Relaxed structures: Pbam PbZrO3(100) on I-42d CuInSe2(110)

1 cell of PbZrO3(100) on 2 of CuInSe2(110), with [001] along [1-10]; the film is strained by −0.1% and −1.6% in the plane and +1.0% along its normal. The learned potential PET-MAD placed the film on the substrate, for up to three pairs of terminations. DFT then relaxed up to 6 Å on each side of the interface, with the rest of the substrate held and the rest of the film rigid, and the same atoms of each slab alone.

The interface (22 Cu, 22 In, 84 O, 28 Pb, 44 Se and 28 Zr atoms), relaxed in r2SCAN+rVV10:
228
Lattice="4.7131 6.689 0 -9.4933 6.689 0 0 0 57.6" pbc="T T F"
Se -6.941 7.616 6.77
Se 0.162 7.616 6.77
Se -2.388 4.078 6.937
Se -4.778 10.767 6.937
In -9.012 6.515 7.641
In -1.908 6.515 7.641
Cu -6.826 9.763 7.658
Cu 0.277 9.763 7.658
Cu -6.184 6.815 8.879
Cu 0.919 6.815 8.879
Se -5.91 4.343 8.982
Se 1.193 4.343 8.982
In -1.187 3.265 9.084
In -3.577 9.954 9.084
Se -3.761 7.378 9.214
Se 3.342 7.378 9.214
Se -7.209 7.451 10.983
Se -0.106 7.451 10.983
In -4.744 3.377 11.106
In 2.359 3.377 11.106
Cu -2.399 6.683 11.09
Cu 4.705 6.683 11.09
Se -2.302 4.273 11.24
Se -4.692 10.962 11.24
Se -1.115 0.937 13.031
Se -3.506 7.626 13.031
Cu -1.195 3.345 13.154
In -5.942 6.689 13.154
In 1.161 6.689 13.154
Cu -3.585 10.034 13.154
Se 1.099 4.08 13.278
Se -1.291 10.769 13.278
Se -2.453 4.08 15.076
Se -4.843 10.769 15.076
In 0 0 15.2
Cu -4.747 3.344 15.2
Cu 2.357 3.344 15.2
In -2.39 6.689 15.2
Se -7.057 7.626 15.323
Se 0.046 7.626 15.323
Se -5.862 4.282 17.122
Se 1.241 4.282 17.122
In -1.195 3.345 17.246
Cu -5.942 6.689 17.246
Cu 1.161 6.689 17.246
In -3.585 10.034 17.246
Se -3.648 7.424 17.369
Se 3.455 7.424 17.369
Se -7.199 7.424 19.168
Se -0.096 7.424 19.168
Cu 0 0 19.291
In -4.747 3.344 19.291
In 2.357 3.344 19.291
Cu -2.39 6.689 19.291
Se -2.31 4.282 19.415
Se -4.701 10.971 19.415
Se -1.115 0.937 21.213
Se -3.506 7.626 21.213
Cu -1.195 3.345 21.337
In -5.942 6.689 21.337
In 1.161 6.689 21.337
Cu -3.585 10.034 21.337
Se 1.099 4.08 21.461
Se -1.291 10.769 21.461
Se -2.464 4.086 23.237
Se -4.822 10.737 23.262
Cu -4.749 3.348 23.381
In -2.43 6.693 23.409
Cu -7.125 10.024 23.396
In -4.774 13.344 23.358
Se -7.056 7.611 23.523
Se 0.01 7.632 23.501
Se -5.791 4.381 25.29
Se 1.224 4.356 25.257
In -1.165 3.344 25.37
In -3.456 10.054 25.406
Cu 1.018 6.784 25.51
Se 3.362 7.427 25.456
Cu -6.023 6.845 25.625
Se -3.649 7.441 25.6
In -6.807 9.53 26.736
Cu -4.536 13.142 26.85
In 0.163 9.797 27.197
Cu -2.327 6.612 27.444
Se -4.727 10.892 27.521
Se -2.201 4.178 27.592
Se -0.009 7.289 27.59
Se -7.232 7.223 27.657
O -0.605 10.378 29.073
O -3.077 7.087 29.26
Pb 2.887 7.82 29.578
Zr -4.156 5.374 29.827
Zr -1.791 8.664 29.816
Pb -5.487 8.783 30.159
O -5.432 6.228 30.919
O -3.035 9.591 30.899
O -3.032 4.564 31.143
O -0.997 2.317 31.194
O 2.101 6.663 31.218
O -0.678 7.889 31.156
O -7.409 8.304 31.322
O -5.66 10.77 31.301
Pb 1.94 3.58 32.482
Zr -1.775 3.665 32.52
Zr 0.573 6.996 32.538
Pb 4.038 7.081 32.636
O -4.968 8.427 32.576
Zr -4.148 10.406 32.633
O -3.077 12.099 32.611
O -0.323 5.135 32.656
Zr -6.564 6.995 32.651
Pb -0.67 10.401 32.862
Pb -3.107 7.107 32.968
O 1.372 8.949 32.969
O -5.173 5.921 33.857
O -2.679 9.454 33.85
O -0.755 2.47 34.061
O 2.045 6.454 34.073
O -2.632 4.636 34.22
O -0.63 7.478 34.227
O -7.489 7.987 34.191
O -5.408 10.948 34.174
Pb -0.677 5.383 35.338
Pb 1.735 8.704 35.251
O -0.36 10.177 35.266
O -3.248 7.206 35.431
Zr 0.63 1.976 35.529
Zr 2.984 5.316 35.532
Zr -4.117 5.321 35.631
Zr -1.764 8.662 35.627
O 1.499 3.86 35.735
Pb -2.923 11.98 35.826
O 4.442 6.794 35.878
Pb -5.338 8.688 35.869
O -5.566 6.015 36.893
O -2.916 9.789 36.888
O -2.833 4.632 37.066
O -0.69 7.686 37.069
O -7.47 8.146 37.071
O -5.549 10.861 37.066
O -0.61 2.535 37.236
O 2.043 6.303 37.236
Pb 1.82 3.635 38.262
Pb 4.117 7.033 38.3
O -3.254 12.213 38.252
O -5.023 8.458 38.392
Zr -1.759 3.653 38.503
Zr 0.593 6.994 38.501
Zr -6.505 7.001 38.598
Zr -4.15 10.341 38.6
O -0.277 5.112 38.703
Pb -2.928 6.974 38.835
Pb -0.628 10.373 38.798
O 1.49 8.869 38.851
O -5.352 5.879 39.862
O -2.702 9.643 39.863
O -2.72 4.805 40.033
O -0.8 7.516 40.039
O -7.577 7.974 40.041
O -5.434 11.024 40.038
O -0.818 2.668 40.206
O 1.831 6.436 40.21
Pb -0.593 5.34 41.231
O -0.305 10.14 41.22
Pb 1.821 8.629 41.273
O -3.248 7.206 41.372
Zr 0.63 1.976 41.471
Zr 2.984 5.316 41.473
Zr -4.117 5.321 41.572
Zr -1.764 8.662 41.569
O 1.499 3.86 41.676
O 4.442 6.794 41.819
Pb -5.338 8.688 41.81
Pb -2.923 11.98 41.767
O -5.566 6.015 42.834
O -2.916 9.789 42.829
O -2.833 4.632 43.007
O -0.69 7.686 43.01
O -7.47 8.146 43.012
O -5.549 10.861 43.007
O -0.61 2.535 43.178
O 2.043 6.303 43.177
Pb 1.82 3.635 44.203
Pb 4.117 7.033 44.241
O -3.254 12.213 44.194
O -5.023 8.458 44.334
Zr -1.759 3.653 44.444
Zr 0.593 6.994 44.442
Zr -6.505 7.001 44.539
Zr -4.15 10.341 44.542
O -0.277 5.112 44.644
Pb -0.628 10.373 44.74
Pb -2.928 6.974 44.776
O 1.49 8.869 44.792
O -2.826 4.837 45.875
O -5.491 5.883 45.928
O -0.878 7.595 45.88
O -7.581 8.058 45.911
O -2.754 9.76 45.926
O -5.508 10.997 45.912
O -0.831 2.827 46.187
O 1.683 6.397 46.189
O -0.202 10.064 47.04
Pb -0.407 5.209 47.109
Pb 1.842 8.62 47.19
Zr 0.623 1.916 47.432
Zr 3.035 5.338 47.431
O -3.218 7.182 47.382
O 1.452 3.891 47.498
Zr -4.103 5.328 47.472
O 4.279 6.905 47.475
Zr -1.768 8.642 47.467
Pb -5.462 8.765 47.608
Pb -2.884 11.959 47.744
O -5.61 5.59 48.844
O -7.364 8.246 48.796
O -2.522 9.973 48.843
O -5.617 10.727 48.794
O -3.044 4.418 49.031
O -0.561 7.953 49.037
O -0.498 2.756 49.124
O 1.859 6.109 49.121
Pb 1.982 3.515 49.942
Pb -0.815 10.491 50.152
Zr -1.752 3.629 50.252
Zr 0.619 6.998 50.253
O -0.554 5.301 50.785
O 1.701 8.718 50.857

The strained slab of Pbam PbZrO3(100) alone (84 O, 28 Pb and 28 Zr atoms), relaxed in r2SCAN+rVV10:
140
Lattice="4.7131 6.689 0 -9.4933 6.689 0 0 0 35.84" pbc="T T F"
O -2.943 6.988 7.144
O -0.514 10.28 7.083
Zr -4.125 5.304 7.683
Zr -1.753 8.666 7.683
Pb 1.984 8.504 7.833
Pb -5.475 8.768 8.007
O -5.357 6.216 8.804
O -3.022 9.516 8.811
O -2.982 4.353 8.937
O -0.461 7.906 8.926
O -1.003 2.332 9.11
O 2.095 6.712 9.116
O -7.37 8.268 9.173
O -5.636 10.723 9.17
Pb 4.059 7.061 10.265
Pb 1.969 3.53 10.376
O -4.955 8.404 10.445
Zr -1.728 3.671 10.477
O -0.289 5.115 10.549
Zr -6.538 6.965 10.521
Zr 0.588 6.954 10.481
Zr -4.13 10.38 10.519
O -3.014 12.042 10.487
Pb -0.659 10.384 10.732
Pb -3.111 7.103 10.833
O 1.385 8.94 10.864
O -5.136 5.913 11.729
O -2.673 9.415 11.731
O -0.741 2.47 11.97
O 2.048 6.431 11.973
O -2.604 4.647 12.122
O -0.629 7.454 12.121
O -7.46 7.984 12.053
O -5.402 10.905 12.052
Pb 1.783 8.662 13.133
O -0.352 10.166 13.146
Pb -0.66 5.376 13.291
O -3.228 7.186 13.311
Zr 0.65 1.956 13.409
Zr 3.004 5.296 13.412
Zr -4.096 5.301 13.511
Zr -1.744 8.641 13.507
O 1.519 3.84 13.615
Pb -5.318 8.668 13.749
Pb -2.903 11.96 13.706
O 4.463 6.774 13.758
O -5.545 5.994 14.773
O -2.895 9.768 14.768
O -2.813 4.612 14.946
O -0.67 7.665 14.949
O -5.529 10.841 14.946
O -7.45 8.126 14.951
O -0.59 2.515 15.116
O 2.063 6.283 15.116
Pb 1.841 3.614 16.142
O -3.233 12.193 16.132
Pb 4.138 7.012 16.18
O -5.002 8.437 16.272
Zr -1.739 3.633 16.383
Zr 0.614 6.973 16.381
Zr -6.484 6.981 16.478
Zr -4.13 10.32 16.48
O -0.257 5.091 16.582
Pb -2.908 6.954 16.715
O 1.51 8.849 16.731
Pb -0.607 10.352 16.678
O -5.332 5.859 17.742
O -2.681 9.623 17.743
O -2.699 4.784 17.913
O -0.779 7.496 17.919
O -7.556 7.954 17.921
O -5.414 11.004 17.918
O -0.798 2.647 18.086
O 1.852 6.416 18.09
Pb -0.572 5.32 19.111
O -0.285 10.12 19.1
Pb 1.841 8.609 19.153
O -3.228 7.186 19.252
Zr 0.65 1.956 19.351
Zr 3.004 5.296 19.353
Zr -1.744 8.641 19.449
Zr -4.096 5.301 19.452
O 1.519 3.84 19.556
Pb -2.903 11.96 19.647
O 4.463 6.774 19.699
Pb -5.318 8.668 19.69
O -5.545 5.994 20.714
O -2.895 9.768 20.709
O -2.813 4.612 20.887
O -0.67 7.665 20.89
O -7.45 8.126 20.892
O -5.529 10.841 20.887
O -0.59 2.515 21.058
O 2.063 6.283 21.057
Pb 1.841 3.614 22.083
Pb 4.138 7.012 22.121
O -3.233 12.193 22.074
O -5.002 8.437 22.214
Zr -1.739 3.633 22.324
Zr 0.614 6.973 22.322
Zr -6.484 6.981 22.419
Zr -4.13 10.32 22.422
O -0.257 5.091 22.524
Pb -0.607 10.352 22.62
Pb -2.908 6.954 22.657
O 1.51 8.849 22.672
O -2.805 4.817 23.755
O -5.471 5.863 23.808
O -0.857 7.575 23.76
O -7.561 8.037 23.791
O -2.734 9.74 23.806
O -5.488 10.977 23.792
O -0.811 2.806 24.067
O 1.704 6.376 24.069
O -0.181 10.043 24.92
Pb -0.386 5.189 24.989
Pb 1.863 8.6 25.07
Zr 0.643 1.896 25.312
Zr 3.055 5.317 25.311
O -3.197 7.162 25.262
Zr -1.748 8.622 25.347
O 1.473 3.87 25.378
Zr -4.082 5.308 25.352
O 4.299 6.884 25.355
Pb -5.441 8.744 25.488
Pb -2.864 11.939 25.624
O -5.589 5.57 26.724
O -7.343 8.226 26.676
O -2.501 9.953 26.723
O -5.597 10.707 26.674
O -3.023 4.398 26.911
O -0.541 7.933 26.917
O -0.478 2.735 27.004
O 1.88 6.089 27.002
Pb 2.003 3.495 27.822
Pb -0.795 10.471 28.032
Zr -1.732 3.609 28.132
Zr 0.639 6.978 28.133
O -0.534 5.281 28.666
O 1.722 8.698 28.737

The interface (22 Cu, 22 In, 84 O, 28 Pb, 44 Se and 28 Zr atoms), relaxed in r2SCAN+rVV10:
228
Lattice="4.7131 6.689 0 -9.4933 6.689 0 0 0 57.6" pbc="T T F"
Se -6.941 7.616 6.798
Se 0.162 7.616 6.798
Se -2.388 4.078 6.965
Se -4.778 10.767 6.965
In -9.012 6.515 7.67
In -1.908 6.515 7.67
Cu -6.826 9.763 7.686
Cu 0.277 9.763 7.686
Cu -6.184 6.815 8.907
Cu 0.919 6.815 8.907
Se -5.91 4.343 9.01
Se 1.193 4.343 9.01
In -1.187 3.265 9.112
In -3.577 9.954 9.112
Se -3.761 7.378 9.242
Se 3.342 7.378 9.242
Se -7.209 7.451 11.011
Se -0.106 7.451 11.011
In -4.744 3.377 11.134
In 2.359 3.377 11.134
Cu -2.399 6.683 11.118
Cu 4.705 6.683 11.118
Se -2.302 4.273 11.268
Se -4.692 10.962 11.268
Se -1.115 0.937 13.059
Se -3.506 7.626 13.059
Cu -1.195 3.345 13.183
In -5.942 6.689 13.183
In 1.161 6.689 13.183
Cu -3.585 10.034 13.183
Se 1.099 4.08 13.306
Se -1.291 10.769 13.306
Se -2.453 4.08 15.105
Se -4.843 10.769 15.105
In 0 0 15.228
Cu -4.747 3.344 15.228
Cu 2.357 3.344 15.228
In -2.39 6.689 15.228
Se -7.057 7.626 15.352
Se 0.046 7.626 15.352
Se -5.862 4.282 17.15
Se 1.241 4.282 17.15
In -1.195 3.345 17.274
Cu -5.942 6.689 17.274
Cu 1.161 6.689 17.274
In -3.585 10.034 17.274
Se -3.648 7.424 17.397
Se 3.455 7.424 17.397
Se -7.199 7.424 19.196
Se -0.096 7.424 19.196
Cu 0 0 19.32
In -4.747 3.344 19.32
In 2.357 3.344 19.32
Cu -2.39 6.689 19.32
Se -2.31 4.282 19.443
Se -4.701 10.971 19.443
Se -1.115 0.937 21.242
Se -3.506 7.626 21.242
Cu -1.195 3.345 21.365
In -5.942 6.689 21.365
In 1.161 6.689 21.365
Cu -3.585 10.034 21.365
Se 1.099 4.08 21.489
Se -1.291 10.769 21.489
Se -2.49 4.106 23.256
Se -4.791 10.745 23.295
In -2.412 6.7 23.416
Cu -7.079 9.997 23.365
In -4.774 13.366 23.415
Cu -4.787 3.4 23.457
Se -0.001 7.677 23.522
Se -7.029 7.595 23.556
Se 1.207 4.474 25.115
In -1.128 3.403 25.369
Se 3.31 7.505 25.443
Se -5.754 4.257 25.499
Cu -5.925 6.686 25.527
In -3.492 10.013 25.453
Cu 0.925 6.888 25.632
Se -3.6 7.384 25.665
Cu -1.911 6.379 26.979
In 0.448 9.503 27.115
In -7.114 10.014 27.09
Se -7.335 7.494 27.292
Cu -0.145 0.123 27.355
Se -4.776 11.08 27.432
Se -2.092 4.113 27.706
Se 0.105 7.129 27.863
O 1.532 3.943 28.946
O -1.009 0.718 29.09
Zr 0.192 2.331 29.651
Zr 2.608 5.729 29.692
Pb -7.504 5.776 29.975
Pb -5.428 8.894 30.012
O -8.067 7.973 30.693
O -5.579 11.543 30.772
O -5.669 6.708 30.974
O -3.533 9.615 30.999
O -0.659 3.21 31.101
O 1.466 6.365 31.074
O -3.445 4.432 31.176
O -0.867 8.527 31.488
Pb -2.872 7.692 32.128
Pb -5.293 4.052 32.221
O -7.936 5.662 32.28
O -5.912 9.202 32.342
Zr -2.026 4.037 32.439
Zr 0.389 7.363 32.509
Zr -4.394 10.683 32.564
O -1.105 5.879 32.727
Zr -6.706 7.341 32.67
Pb -0.757 0.609 32.823
O -2.837 2.078 32.903
Pb 1.512 3.984 32.919
O -8.221 8.16 33.787
O -5.634 11.714 33.831
O -3.304 9.612 33.93
O -0.658 3.484 34.101
O -3.396 4.513 34.101
O 1.301 6.195 34.078
O -5.568 6.675 34.136
O -0.564 8.298 34.272
O -1.036 0.792 35.199
Pb -3.198 2.364 35.241
Pb -0.775 5.659 35.221
O 1.836 3.775 35.375
Zr -4.394 5.667 35.474
Zr -2.041 9.008 35.476
Zr 0.353 2.323 35.575
Zr 2.707 5.663 35.572
O -2.912 7.12 35.679
O -5.853 4.189 35.822
Pb -7.985 5.688 35.771
Pb -5.559 8.995 35.813
O -8 7.881 36.838
O -5.338 11.646 36.832
O -0.728 3.3 37.01
O 1.427 6.346 37.013
O -5.352 6.805 37.015
O -3.441 9.528 37.011
O -3.451 4.688 37.181
O -0.795 8.454 37.18
Pb -5.519 3.964 38.244
O -7.654 5.455 38.197
Pb -3.233 7.346 38.206
O -5.882 9.215 38.337
Zr -2.011 3.982 38.448
Zr 0.343 7.321 38.445
Zr -6.755 7.329 38.542
Zr -4.403 10.67 38.545
O -1.136 5.868 38.647
Pb -0.777 0.62 38.743
O -2.906 2.107 38.795
Pb 1.509 3.999 38.78
O -8.199 8.037 39.806
O -5.546 11.799 39.807
O -0.604 3.465 39.977
O 1.304 6.185 39.984
O -5.478 6.647 39.985
O -3.327 9.69 39.983
O -3.256 4.537 40.151
O -0.598 8.3 40.154
O -1.104 0.845 41.165
Pb -3.243 2.339 41.217
Pb -0.815 5.648 41.175
O 1.836 3.775 41.317
Zr -4.394 5.667 41.415
Zr -2.041 9.008 41.418
Zr 0.353 2.323 41.516
Zr 2.707 5.663 41.513
O -2.912 7.12 41.62
Pb -7.985 5.688 41.712
O -5.853 4.189 41.763
Pb -5.559 8.995 41.754
O -8 7.881 42.779
O -5.338 11.646 42.773
O -0.728 3.3 42.951
O 1.427 6.346 42.954
O -5.352 6.805 42.957
O -3.441 9.528 42.952
O -3.451 4.688 43.122
O -0.795 8.454 43.121
O -7.654 5.455 44.138
Pb -3.233 7.346 44.148
Pb -5.519 3.964 44.186
O -5.882 9.215 44.278
Zr -2.011 3.982 44.389
Zr 0.343 7.321 44.387
Zr -6.755 7.329 44.483
Zr -4.403 10.67 44.486
O -1.136 5.868 44.588
Pb -0.777 0.62 44.684
O -2.906 2.107 44.736
Pb 1.509 3.999 44.721
O -5.591 11.807 45.663
O -8.185 7.954 45.779
O -0.585 3.463 45.872
O 1.297 6.173 45.889
O -5.449 6.57 45.87
O -3.408 9.691 46.03
O -3.186 4.541 46.134
O -0.64 8.246 46.102
O -1.128 0.873 47.014
Pb -3.206 2.333 47.123
Pb -0.785 5.588 47.05
O 1.829 3.811 47.218
Zr -4.407 5.707 47.316
Zr 2.747 5.696 47.433
Zr -2.053 8.993 47.391
Zr 0.439 2.281 47.481
O -2.917 7.077 47.641
O -5.619 3.998 47.734
Pb -7.931 5.866 47.876
Pb -5.404 9.389 47.904
O -5.266 11.573 48.489
O -8.119 7.835 48.734
O -0.819 3.246 48.808
O 1.482 6.456 48.858
O -3.351 9.41 48.991
O -5.315 6.406 49.055
O -3.32 4.677 49.222
O -0.855 8.288 49.2
Pb -5.465 4.217 49.979
Pb -3.34 7.379 49.978
Zr -1.884 3.879 50.24
Zr 0.422 7.277 50.216
O -3.114 2.245 50.822
O -0.838 5.645 50.773

The strained slab of Pbam PbZrO3(100) alone (84 O, 28 Pb and 28 Zr atoms), relaxed in r2SCAN+rVV10:
140
Lattice="4.7131 6.689 0 -9.4933 6.689 0 0 0 35.84" pbc="T T F"
O -0.929 0.726 7.069
O 1.519 4.015 7.116
Zr 2.57 5.776 7.645
Zr 0.267 2.377 7.667
Pb -5.478 8.968 7.913
Pb -3.333 12.099 7.915
O -5.482 11.653 8.643
O -7.955 8.058 8.689
O -3.486 9.93 8.841
O -5.455 6.933 8.897
O -0.772 3.189 9.051
O 1.543 6.37 9.126
O -0.631 8.505 9.156
O -3.561 4.741 9.438
Pb -3.433 6.922 10.023
Pb -0.868 10.422 10.093
O -7.915 5.661 10.154
O -5.887 9.265 10.227
Zr 0.261 7.345 10.425
Zr -2.052 3.938 10.465
Zr -6.754 7.344 10.5
Zr -4.4 10.628 10.58
O -1.144 5.832 10.694
Pb -0.812 0.628 10.766
O -2.873 2.069 10.885
Pb 1.498 4.051 10.857
O -5.656 11.778 11.726
O -5.375 6.653 11.845
O -8.137 8.128 11.778
O -0.619 3.463 12.018
O -3.37 9.774 12.038
O 1.266 6.207 12.052
O -0.616 8.441 12.088
O -3.218 4.516 12.245
O -1.044 0.808 13.148
Pb -3.252 2.319 13.217
Pb -0.841 5.602 13.178
O 1.829 3.784 13.317
Zr -4.401 5.677 13.415
Zr -2.048 9.018 13.418
Zr 0.346 2.333 13.517
Zr 2.7 5.672 13.513
O -2.919 7.129 13.621
Pb -7.991 5.697 13.712
O -5.86 4.199 13.764
Pb -5.565 9.004 13.755
O -8.007 7.89 14.779
O -5.344 11.655 14.774
O -0.735 3.309 14.952
O 1.42 6.355 14.954
O -5.359 6.814 14.957
O -3.448 9.537 14.952
O -3.458 4.697 15.122
O -0.801 8.463 15.121
O -7.66 5.464 16.138
Pb -3.24 7.356 16.148
Pb -5.526 3.973 16.186
O -5.889 9.224 16.278
Zr -2.018 3.991 16.389
Zr 0.336 7.331 16.387
Zr -6.762 7.338 16.484
Zr -4.409 10.679 16.486
O -1.143 5.878 16.588
Pb -0.784 0.629 16.684
O -2.912 2.117 16.736
Pb 1.503 4.008 16.721
O -8.206 8.046 17.748
O -5.553 11.808 17.748
O -0.61 3.474 17.919
O 1.297 6.195 17.925
O -5.485 6.656 17.927
O -3.333 9.7 17.924
O -3.262 4.546 18.092
O -0.605 8.309 18.096
O -1.111 0.854 19.106
Pb -0.822 5.658 19.117
Pb -3.25 2.348 19.159
O 1.829 3.784 19.258
Zr -4.401 5.677 19.356
Zr -2.048 9.018 19.359
Zr 0.346 2.333 19.458
Zr 2.7 5.672 19.454
O -2.919 7.129 19.562
O -5.86 4.199 19.705
Pb -7.991 5.697 19.653
Pb -5.565 9.004 19.696
O -8.007 7.89 20.72
O -5.344 11.655 20.715
O -0.735 3.309 20.893
O 1.42 6.355 20.896
O -5.359 6.814 20.898
O -3.448 9.537 20.893
O -3.458 4.697 21.064
O -0.801 8.463 21.063
Pb -5.526 3.973 22.127
O -7.66 5.464 22.079
Pb -3.24 7.356 22.089
O -5.889 9.224 22.219
Zr -2.018 3.991 22.33
Zr 0.336 7.331 22.328
Zr -6.762 7.338 22.425
Zr -4.409 10.679 22.427
O -1.143 5.878 22.53
Pb -0.784 0.629 22.625
O -2.912 2.117 22.678
Pb 1.503 4.008 22.662
O -5.598 11.817 23.605
O -8.192 7.963 23.721
O -0.592 3.472 23.814
O 1.29 6.182 23.831
O -5.455 6.58 23.812
O -0.647 8.255 24.043
O -3.414 9.701 23.972
O -3.193 4.551 24.075
O -1.134 0.882 24.955
Pb -0.792 5.598 24.992
Pb -3.213 2.342 25.064
O 1.822 3.82 25.16
Zr -4.413 5.716 25.257
Zr -2.059 9.003 25.332
Zr 0.432 2.29 25.422
Zr 2.74 5.705 25.374
O -2.924 7.086 25.582
O -5.626 4.008 25.676
Pb -7.937 5.875 25.818
Pb -5.411 9.398 25.845
O -5.273 11.583 26.43
O -0.826 3.255 26.749
O -8.125 7.844 26.676
O 1.476 6.465 26.799
O -3.358 9.419 26.932
O -5.321 6.415 26.997
O -0.862 8.297 27.141
O -3.326 4.687 27.164
Pb -5.472 4.227 27.921
Pb -3.347 7.388 27.919
Zr -1.89 3.889 28.181
Zr 0.415 7.286 28.157
O -0.845 5.654 28.714
O -3.121 2.255 28.763
